Relaxed surfaces of NiMgSb2 (P-3m1)

Miller indices refer to the conventional cell with roughly a = 4.2 Å, c = 5.5 Å. A slab's termination, or an adsorbate's site, needn't be the most stable one. Unless it was free, the lattice is the bulk crystal's, which may come from another functional.

A (01-11) slab (10 Mg, 10 Ni and 20 Sb atoms), relaxed in r2SCAN:
40
Lattice="7.0127 0 0 2.4687 7.9469 0 0 0 29.5065" pbc="T T F"
Mg 4.846 7.212 7.645
Sb 7.488 6.399 8.037
Sb 6.309 2.399 8.117
Ni 2.482 7.917 8.836
Ni 8.138 4.047 8.937
Sb 2.004 1.688 9.055
Sb 3.235 5.409 9.103
Mg 4.71 0.705 9.97
Mg 5.92 4.709 10.013
Sb 2.891 7.793 11.303
Sb 1.581 3.884 11.437
Ni 2.468 1.417 11.701
Ni 3.752 5.36 11.741
Sb 4.598 2.91 12.081
Sb 5.837 6.915 12.096
Mg 7.189 2.084 13.259
Mg 8.465 6.123 13.287
Sb 2.843 1.291 14.293
Sb 4.104 5.266 14.325
Ni 4.928 2.81 14.754
Ni 6.181 6.81 14.753
Sb 5.797 0.382 15.213
Sb 7.005 4.354 15.181
Mg 2.644 3.497 16.219
Mg 3.92 7.536 16.247
Sb 5.272 2.705 17.411
Sb 6.511 6.71 17.425
Ni 6.172 0.256 17.806
Ni 7.357 4.259 17.765
Sb 2.515 5.736 18.069
Sb 1.205 1.827 18.203
Mg 3.93 0.967 19.536
Mg 5.189 4.911 19.494
Sb 7.874 4.211 20.404
Sb 9.105 7.932 20.451
Ni 2.971 5.572 20.569
Ni 1.615 1.703 20.671
Sb 4.8 7.221 21.389
Sb 3.621 3.221 21.469
Mg 6.263 2.408 21.861

A (01-12) slab (7 Mg, 7 Ni and 14 Sb atoms), relaxed in r2SCAN:
28
Lattice="4.1608 0 0 0 9.1543 0 0 0 27.8976" pbc="T T F"
Sb 2.08 1.55 7.186
Sb 2.08 7.557 7.188
Mg 2.08 4.633 7.398
Ni 0 9.13 7.481
Mg 0 7.309 9.326
Sb 0 4.371 9.384
Ni 2.08 2.785 9.599
Sb 0 1.217 9.654
Sb 2.08 7.314 11.554
Ni 0 5.698 11.681
Mg 2.08 1.106 11.785
Sb 2.08 4.075 11.882
Sb 0 0.965 13.884
Mg 0 3.933 13.949
Ni 2.08 8.51 13.949
Sb 0 6.9 14.014
Sb 2.08 3.791 16.015
Mg 2.08 6.76 16.113
Ni 0 2.168 16.217
Sb 2.08 0.552 16.344
Sb 0 6.648 18.244
Ni 2.08 5.081 18.298
Sb 0 3.494 18.513
Mg 0 0.557 18.572
Ni 0 7.89 20.417
Mg 2.08 3.233 20.499
Sb 2.08 0.309 20.71
Sb 2.08 6.316 20.711

A (02-21) slab (14 Mg, 14 Ni and 28 Sb atoms), relaxed in r2SCAN:
56
Lattice="8.3215 0 0 -2.0804 11.851 0 0 0 26.3346" pbc="T T F"
Sb -0.02 10.631 7.171
Sb 4.183 10.617 7.193
Mg -0.002 2.729 7.758
Ni 0 0 8.223
Ni 2.081 11.632 8.265
Mg 2.056 9.043 8.644
Sb 0 5.371 8.673
Mg 6.263 9.13 8.687
Sb 2.204 1.289 8.781
Sb 6.118 1.285 8.792
Sb 4.161 5.416 8.759
Ni 2.045 6.544 9.845
Ni 6.274 6.534 9.845
Mg 2.087 3.897 10.34
Mg 6.233 3.893 10.341
Sb 4.16 7.862 10.447
Sb -0.003 7.936 10.535
Sb 6.245 11.602 10.697
Sb 2.074 11.476 10.786
Ni 2.088 1.095 11.473
Ni 6.231 1.086 11.481
Sb -0.004 2.495 12.202
Sb 4.161 2.485 12.192
Mg 4.194 10.235 12.336
Sb 2.061 6.201 12.385
Sb 6.262 6.213 12.374
Mg -0.035 10.259 12.383
Ni 4.16 7.549 13.124
Ni 0.001 7.589 13.21
Sb 2.1 8.937 13.949
Mg -0.033 4.903 13.998
Mg 4.196 4.878 13.952
Sb 6.22 8.925 13.961
Sb 2.08 0.802 14.143
Sb 6.245 0.791 14.133
Ni 0.01 2.201 14.854
Ni 4.154 2.192 14.861
Sb 2.087 3.661 15.549
Sb 6.237 3.536 15.637
Sb 4.164 7.201 15.8
Sb 0 7.275 15.887
Mg 2.074 11.241 15.994
Mg 6.249 11.245 15.994
Ni 2.115 8.593 16.49
Ni 6.208 8.603 16.49
Sb 0.123 2.002 17.543
Sb 4.037 1.997 17.553
Mg 6.219 6.008 17.648
Sb 0 9.721 17.576
Mg 2.105 6.095 17.691
Sb 4.16 9.766 17.662
Ni 6.241 3.286 18.111
Ni 2.08 3.506 18.07
Mg 6.243 0.558 18.577
Sb -0.022 4.521 19.141
Sb 4.181 4.506 19.164
